Relaxed crystal structures

Ge2As (R-3m), relaxed in r2SCAN+rVV10:
{"group": "R-3m", "cell": {"a": 3.883, "c": 31.76}, "sites": [["Ge", "6c", 0, 0, 0.3468], ["Ge", "6c", 0, 0, 0.4237], ["As", "6c", 0, 0, 0.1242]]}

Ge2As2Te (Cc), relaxed in r2SCAN+D4:
{"group": "Cc", "cell": {"a": 6.811, "b": 11.916, "c": 6.731, "beta": 108.78}, "sites": [["Ge", "4a", 0, 0.4135, 0], ["Ge", "4a", 0.017, 0.7341, 0.0011], ["As", "4a", 0.3447, 0.0778, 0.1147], ["As", "4a", 0.4042, 0.7316, 0.1182], ["Te", "4a", 0.4016, 0.413, 0.1575]]}

Ge2As2Te (Cmc21), relaxed in r2SCAN+D4:
{"group": "Cmc2_1", "cell": {"a": 11.817, "b": 6.838, "c": 6.478}, "sites": [["Ge", "8b", 0.3225, 0.3521, 0], ["As", "8b", 0.3499, 0.3116, 0.3771], ["Te", "4a", 0, 0.3227, 0.3453]]}

Ge5Te2 (P-4m2), relaxed in r2SCAN+D4:
{"group": "P-4m2", "cell": {"a": 4.028, "c": 11.798}, "sites": [["Ge", "1a", 0, 0, 0], ["Ge", "2g", 0, 0.5, 0.1195], ["Ge", "2f", 0.5, 0.5, 0.2382], ["Te", "2g", 0, 0.5, 0.6211]]}

Ge2As2Te (Cc), relaxed in r2SCAN+rVV10:
{"group": "Cc", "cell": {"a": 6.801, "b": 11.888, "c": 6.728, "beta": 108.78}, "sites": [["Ge", "4a", 0, 0.4132, 0], ["Ge", "4a", 0.0174, 0.734, 0.0011], ["As", "4a", 0.3436, 0.0776, 0.1146], ["As", "4a", 0.4052, 0.7306, 0.1184], ["Te", "4a", 0.4024, 0.4133, 0.1586]]}

GeTe (Pmc21), relaxed in r2SCAN+D4:
{"group": "Pmc2_1", "cell": {"a": 4.208, "b": 4.361, "c": 12.229}, "sites": [["Ge", "2a", 0, 0.0155, 0.013], ["Ge", "2b", 0.5, 0.5912, 0.2602], ["Te", "2b", 0.5, 0.4446, -0.0132], ["Te", "2a", 0, 1.0268, 0.2384]]}

GeTe (P41), no spin, relaxed in r2SCAN+rVV10:
{"group": "P4_1", "cell": {"a": 4.218, "c": 12.05}, "sites": [["Ge", "4a", 0.5267, -0.0153, 0.019], ["Te", "4a", 0.9953, 0.4833, -0.0021]]}

GeTe (Pmc21), relaxed in r2SCAN+rVV10:
{"group": "Pmc2_1", "cell": {"a": 4.201, "b": 4.239, "c": 12.067}, "sites": [["Ge", "2a", 0, 0.0133, 0.011], ["Ge", "2b", 0.5, 0.5492, 0.26], ["Te", "2b", 0.5, 0.475, 0.9892], ["Te", "2a", 0, 0.0143, 0.2396]]}
